Relaxed structures from a DFT study of W(CO)6 adsorbed on β-Si3N4(0001) with 6.0 OH and 6.0 NH per nm²

They can include metastable forms and reference structures, such as a clean host or a free molecule. Learned potentials proposed many of the starting structures, and made any amorphous part.

A slab (C6H36N60O15Si45W), relaxed in r2SCAN+rVV10 with the first 60 atoms held:
163
Lattice="13.1581 0 0 -6.5791 11.3953 0 0 0 29" pbc="T T F"
H 10.907 0.976 5
H 6.859 1.361 5
H 1.971 1.461 5
H 4.328 4.775 5
H 0.28 5.159 5
H 8.55 5.26 5
H -2.251 8.573 5
H 6.859 8.957 5
H 1.971 9.058 5
H 4.546 1.866 5.36
H -0.657 2.727 5.36
H 9.268 3.005 5.359
H -2.033 5.664 5.36
H 5.922 6.525 5.36
H 2.689 6.803 5.359
H 4.546 9.463 5.36
H -0.657 10.323 5.36
H -3.89 10.602 5.359
N 8.772 0 6.197
Si 10.487 0.212 6.197
Si 7.731 1.379 6.197
Si 1.52 2.207 6.197
N -0.203 2.392 6.197
N 4.609 2.426 6.197
N 8.752 2.779 6.197
N 2.193 3.798 6.197
Si 3.908 4.011 6.197
Si 1.152 5.177 6.197
Si 8.099 6.006 6.197
N -1.97 6.225 6.197
N 6.376 6.191 6.197
N 2.173 6.577 6.197
N -4.386 7.597 6.197
Si -2.672 7.809 6.197
Si 7.731 8.975 6.197
Si 1.52 9.804 6.197
N -0.203 9.989 6.197
N 4.609 10.023 6.197
N -4.406 10.375 6.197
N 4.386 0 7.649
N 10.985 1.02 7.649
N 1.97 1.372 7.649
N 6.782 1.406 7.649
Si 5.059 1.591 7.649
Si -1.152 2.42 7.649
Si 9.251 3.586 7.649
N -2.193 3.799 7.649
N 4.406 4.818 7.649
N 0.203 5.205 7.649
N 8.549 5.171 7.649
Si -1.52 5.389 7.649
Si 5.427 6.218 7.649
Si 2.672 7.384 7.649
N 4.386 7.597 7.649
N -2.173 8.617 7.649
N 1.97 8.969 7.649
N 6.782 9.003 7.649
Si 5.059 9.188 7.649
Si -1.152 10.017 7.649
Si -3.908 11.183 7.649
N 8.772 0 9.12
Si 10.492 0.197 9.098
Si 7.74 1.391 9.097
Si 1.504 2.209 9.099
N -0.221 2.397 9.1
N 4.613 2.408 9.1
N 8.764 2.792 9.098
N 2.193 3.798 9.12
Si 3.913 3.997 9.098
Si 1.161 5.189 9.098
Si 8.084 6.009 9.098
N -1.966 6.208 9.098
N 6.357 6.195 9.102
N 2.189 6.589 9.101
N -4.386 7.598 9.116
Si -2.666 7.796 9.098
Si 7.74 8.988 9.098
Si 1.504 9.806 9.099
N -0.221 9.994 9.101
N 4.613 10.004 9.101
N -4.393 10.389 9.101
N 10.996 0.992 10.549
N 6.799 1.426 10.547
N 0.22 5.227 10.547
N 8.523 5.177 10.547
N -2.162 8.591 10.55
N 1.939 1.376 10.553
Si 5.08 1.585 10.561
Si -1.17 2.405 10.561
Si 9.241 3.606 10.563
N 4.416 4.79 10.552
Si -1.502 5.383 10.559
Si 5.416 6.2 10.568
Si 2.666 7.403 10.565
N 1.942 8.972 10.551
N 6.8 9.027 10.55
Si 5.08 9.184 10.566
Si -1.165 10.001 10.565
Si -3.914 11.201 10.566
N 4.385 0 10.66
N 10.963 3.798 10.655
N 4.388 7.595 10.667
Si 10.47 0.223 12.019
Si 7.738 1.359 12.011
Si 1.524 2.22 12.015
N -0.176 2.426 11.967
N 4.565 2.439 11.972
N 8.755 2.733 11.958
Si 3.885 4.016 12.015
Si 1.148 5.159 12.016
Si 8.119 6.016 12.015
N -2.014 6.235 11.963
N 6.413 6.203 11.977
N 2.178 6.53 11.969
Si -2.687 7.812 12.014
Si 7.735 8.958 12.017
Si 1.533 9.814 12.019
N -0.17 10.016 11.972
N 4.569 10.041 11.971
N -4.397 10.335 11.976
N 2.188 3.797 12.142
N -4.386 7.598 12.128
N 2.194 11.393 12.146
H 4.088 1.81 12.618
H -0.483 3.137 12.63
H -2.476 5.615 12.627
H 2.944 6.443 12.637
H 6.108 6.913 12.643
H 4.104 9.421 12.634
H -3.627 10.245 12.641
H -0.488 10.714 12.644
H 9.495 2.693 12.656
H 1.88 0.437 13.235
H 6.011 1.956 13.182
H -0.565 5.761 13.236
O 10.927 1.087 13.325
O 6.753 1.339 13.31
O 2.031 1.393 13.328
H 11.844 1.398 13.254
O 4.336 4.877 13.328
O 0.163 5.123 13.315
H 5.259 5.172 13.272
O 8.673 5.226 13.33
H 1.859 8.037 13.257
O -2.24 8.653 13.332
O 6.754 8.913 13.32
H -1.334 8.993 13.28
O 2.057 8.985 13.323
H 6.027 9.553 13.251
H 8.363 4.316 13.415
O -2.209 11.361 14.42
O 6.629 3.859 15.143
C 4.418 0.748 15.258
O 2.102 3.799 15.511
C 5.865 3.23 15.722
C 2.967 3.192 15.939
W 4.513 2.111 16.762
C 6.054 1.04 17.584
C 3.15 0.992 17.813
O 6.915 0.44 18.033
C 4.609 3.452 18.317
O 2.391 0.366 18.392
O 4.663 4.192 19.184

A slab (C6H36N60O15Si45W), relaxed in r2SCAN+rVV10 with the first 60 atoms held:
163
Lattice="13.1581 0 0 -6.5791 11.3953 0 0 0 29" pbc="T T F"
H 10.907 0.976 5
H 6.859 1.361 5
H 1.971 1.461 5
H 4.328 4.775 5
H 0.28 5.159 5
H 8.55 5.26 5
H -2.251 8.573 5
H 6.859 8.957 5
H 1.971 9.058 5
H 4.546 1.866 5.36
H -0.657 2.727 5.36
H 9.268 3.005 5.359
H -2.033 5.664 5.36
H 5.922 6.525 5.36
H 2.689 6.803 5.359
H 4.546 9.463 5.36
H -0.657 10.323 5.36
H -3.89 10.602 5.359
N 8.772 0 6.197
Si 10.487 0.212 6.197
Si 7.731 1.379 6.197
Si 1.52 2.207 6.197
N -0.203 2.392 6.197
N 4.609 2.426 6.197
N 8.752 2.779 6.197
N 2.193 3.798 6.197
Si 3.908 4.011 6.197
Si 1.152 5.177 6.197
Si 8.099 6.006 6.197
N -1.97 6.225 6.197
N 6.376 6.191 6.197
N 2.173 6.577 6.197
N -4.386 7.597 6.197
Si -2.672 7.809 6.197
Si 7.731 8.975 6.197
Si 1.52 9.804 6.197
N -0.203 9.989 6.197
N 4.609 10.023 6.197
N -4.406 10.375 6.197
N 4.386 0 7.649
N 10.985 1.02 7.649
N 1.97 1.372 7.649
N 6.782 1.406 7.649
Si 5.059 1.591 7.649
Si -1.152 2.42 7.649
Si 9.251 3.586 7.649
N -2.193 3.799 7.649
N 4.406 4.818 7.649
N 0.203 5.205 7.649
N 8.549 5.171 7.649
Si -1.52 5.389 7.649
Si 5.427 6.218 7.649
Si 2.672 7.384 7.649
N 4.386 7.597 7.649
N -2.173 8.617 7.649
N 1.97 8.969 7.649
N 6.782 9.003 7.649
Si 5.059 9.188 7.649
Si -1.152 10.017 7.649
Si -3.908 11.183 7.649
N 8.771 0 9.119
Si 10.493 0.195 9.098
Si 7.741 1.391 9.098
Si 1.502 2.207 9.095
N -0.222 2.393 9.1
N 4.614 2.412 9.102
N 8.765 2.791 9.098
N 2.19 3.797 9.12
Si 3.909 3.999 9.1
Si 1.16 5.189 9.096
Si 8.089 6.009 9.097
N -1.962 6.209 9.099
N 6.36 6.191 9.101
N 2.184 6.589 9.098
N -4.385 7.6 9.116
Si -2.665 7.796 9.099
Si 7.738 8.987 9.101
Si 1.504 9.807 9.098
N -0.222 9.997 9.101
N 4.615 10.002 9.103
N -4.392 10.386 9.099
N 10.992 0.991 10.549
N 1.941 1.371 10.544
N 0.219 5.224 10.547
N 8.556 5.187 10.539
N 6.8 1.431 10.55
Si 5.081 1.589 10.564
Si -1.169 2.398 10.562
Si 9.248 3.609 10.557
N 4.396 4.802 10.557
Si -1.502 5.382 10.559
Si 5.421 6.202 10.569
Si 2.665 7.406 10.559
N -2.158 8.591 10.551
N 1.938 8.974 10.551
N 6.801 9.023 10.556
Si 5.081 9.18 10.571
Si -1.164 10.004 10.565
Si -3.913 11.195 10.562
N 4.386 0.003 10.663
N -2.188 3.794 10.657
N 4.383 7.594 10.661
N 6.436 6.176 11.931
Si 10.467 0.22 12.018
Si 7.737 1.367 12.015
Si 1.527 2.214 12.001
N -0.172 2.41 11.967
N 4.566 2.446 11.976
N 8.765 2.737 11.959
Si 3.886 4.022 12.009
Si 1.146 5.155 12.011
Si 8.119 6.011 12.011
N -2.002 6.234 11.971
N 2.171 6.532 11.965
Si -2.682 7.81 12.016
Si 7.727 8.941 12.029
Si 1.533 9.817 12.018
N -0.171 10.022 11.973
N 4.572 10.045 11.971
N -4.396 10.325 11.972
N 8.769 0.002 12.144
N 2.185 3.791 12.146
N -4.376 7.592 12.139
H 4.09 1.812 12.618
H 9.527 2.66 12.631
H -0.487 3.111 12.637
H -2.482 5.614 12.625
H 2.949 6.453 12.617
H -3.611 10.213 12.615
H -0.483 10.727 12.642
H 4.145 9.422 12.656
H 5.97 6.412 12.799
H 1.908 0.407 13.143
H 6.025 1.976 13.221
H -0.56 5.747 13.241
H 1.854 8.033 13.235
O 10.905 1.09 13.328
H 11.838 1.348 13.309
O 2.054 1.363 13.294
O 6.764 1.353 13.323
H 8.419 4.253 13.277
O 4.355 4.923 13.305
O 0.176 5.118 13.325
O 8.649 5.193 13.323
O -2.226 8.662 13.329
H -1.321 9.004 13.255
O 2.049 8.98 13.322
H 6.088 9.604 13.33
O 6.79 8.939 13.36
H 3.89 4.693 14.118
O -2.112 11.297 14.571
O 0.044 0.13 15.333
C 3.825 0.214 15.466
O 2.783 3.712 15.603
C 0.981 0.389 15.934
C 2.713 2.693 16.127
W 2.66 0.862 17.011
C -3.92 10.372 17.837
C 4.33 1.335 18.101
O -3.914 9.323 18.286
C 1.475 1.58 18.526
O 5.258 1.602 18.71
O 0.817 1.99 19.364

A slab (C6H36N60O15Si45W), relaxed in r2SCAN+rVV10 with the first 60 atoms held:
163
Lattice="13.1581 0 0 -6.5791 11.3953 0 0 0 29" pbc="T T F"
H 10.907 0.976 5
H 6.859 1.361 5
H 1.971 1.461 5
H 4.328 4.775 5
H 0.28 5.159 5
H 8.55 5.26 5
H -2.251 8.573 5
H 6.859 8.957 5
H 1.971 9.058 5
H 4.546 1.866 5.36
H -0.657 2.727 5.36
H 9.268 3.005 5.359
H -2.033 5.664 5.36
H 5.922 6.525 5.36
H 2.689 6.803 5.359
H 4.546 9.463 5.36
H -0.657 10.323 5.36
H -3.89 10.602 5.359
N 8.772 0 6.197
Si 10.487 0.212 6.197
Si 7.731 1.379 6.197
Si 1.52 2.207 6.197
N -0.203 2.392 6.197
N 4.609 2.426 6.197
N 8.752 2.779 6.197
N 2.193 3.798 6.197
Si 3.908 4.011 6.197
Si 1.152 5.177 6.197
Si 8.099 6.006 6.197
N -1.97 6.225 6.197
N 6.376 6.191 6.197
N 2.173 6.577 6.197
N -4.386 7.597 6.197
Si -2.672 7.809 6.197
Si 7.731 8.975 6.197
Si 1.52 9.804 6.197
N -0.203 9.989 6.197
N 4.609 10.023 6.197
N -4.406 10.375 6.197
N 4.386 0 7.649
N 10.985 1.02 7.649
N 1.97 1.372 7.649
N 6.782 1.406 7.649
Si 5.059 1.591 7.649
Si -1.152 2.42 7.649
Si 9.251 3.586 7.649
N -2.193 3.799 7.649
N 4.406 4.818 7.649
N 0.203 5.205 7.649
N 8.549 5.171 7.649
Si -1.52 5.389 7.649
Si 5.427 6.218 7.649
Si 2.672 7.384 7.649
N 4.386 7.597 7.649
N -2.173 8.617 7.649
N 1.97 8.969 7.649
N 6.782 9.003 7.649
Si 5.059 9.188 7.649
Si -1.152 10.017 7.649
Si -3.908 11.183 7.649
N 8.771 0 9.12
Si 10.492 0.198 9.098
Si 7.74 1.392 9.098
Si 1.505 2.209 9.098
N -0.22 2.397 9.098
N 4.614 2.408 9.101
N 8.765 2.792 9.1
N 2.194 3.798 9.116
Si 3.914 3.997 9.098
Si 1.162 5.188 9.098
Si 8.083 6.008 9.098
N -1.964 6.208 9.099
N 6.357 6.197 9.101
N 2.186 6.591 9.102
N -4.386 7.597 9.12
Si -2.666 7.795 9.097
Si 7.74 8.988 9.099
Si 1.504 9.807 9.098
N -0.221 9.995 9.1
N 4.612 10.004 9.101
N -4.393 10.389 9.101
N 10.996 0.995 10.546
N 1.942 1.376 10.55
N 0.222 5.224 10.548
N 8.519 5.175 10.549
N -2.165 8.593 10.547
N 6.8 1.431 10.553
Si 5.078 1.588 10.566
Si -1.166 2.408 10.559
Si 9.247 3.609 10.561
N 4.418 4.791 10.55
Si -1.498 5.388 10.563
Si 5.414 6.203 10.566
Si 2.661 7.403 10.568
N 1.94 8.974 10.552
N 6.799 9.026 10.551
Si 5.078 9.183 10.565
Si -1.168 10.002 10.562
Si -3.915 11.202 10.566
N 4.386 0.001 10.661
N -2.192 3.801 10.655
N 4.383 7.596 10.667
Si 10.473 0.226 12.015
Si 7.739 1.369 12.015
Si 1.53 2.22 12.014
N -0.171 2.425 11.963
N 4.57 2.44 11.976
N 8.767 2.739 11.967
Si 3.89 4.017 12.017
Si 1.15 5.155 12.015
Si 8.117 6.015 12.019
N -2.01 6.247 11.958
N 6.412 6.217 11.971
N 2.166 6.539 11.977
Si -2.692 7.814 12.011
Si 7.732 8.96 12.019
Si 1.536 9.822 12.014
N -0.17 10.021 11.973
N 4.566 10.043 11.969
N -4.4 10.333 11.972
N 8.774 0.005 12.141
N 2.194 3.798 12.129
N 8.769 7.598 12.146
H 4.107 1.818 12.641
H 9.537 2.648 12.63
H -0.478 3.136 12.627
H 2.933 6.447 12.643
H 6.106 6.929 12.634
H 4.108 9.423 12.637
H -3.636 10.259 12.644
H -0.477 10.747 12.62
H -2.415 5.626 12.657
H 11.852 1.409 13.231
H 6.017 1.951 13.234
H -1.312 9.009 13.187
H 1.877 0.458 13.282
O 10.936 1.097 13.313
O 6.769 1.342 13.327
O 2.038 1.412 13.332
H 8.448 4.238 13.254
O 4.342 4.888 13.321
O 0.189 5.071 13.331
H 5.26 5.197 13.252
O 8.636 5.187 13.325
H 1.85 8.054 13.272
O -2.219 8.678 13.311
O 6.752 8.92 13.323
O 2.057 9.001 13.328
H 6.03 9.565 13.257
H -0.443 5.795 13.415
O 4.365 0.031 14.456
O 0.025 7.537 15.156
C -1.543 11.004 15.287
O 8.852 0.091 15.461
C -0.116 8.516 15.735
C 1.32 11.043 15.901
W -0.371 10.256 16.77
C -2.038 9.477 17.669
C 5.964 0.617 17.805
O -2.967 9.043 18.171
C 0.795 9.519 18.293
O 5.831 1.599 18.372
O 1.44 9.113 19.143
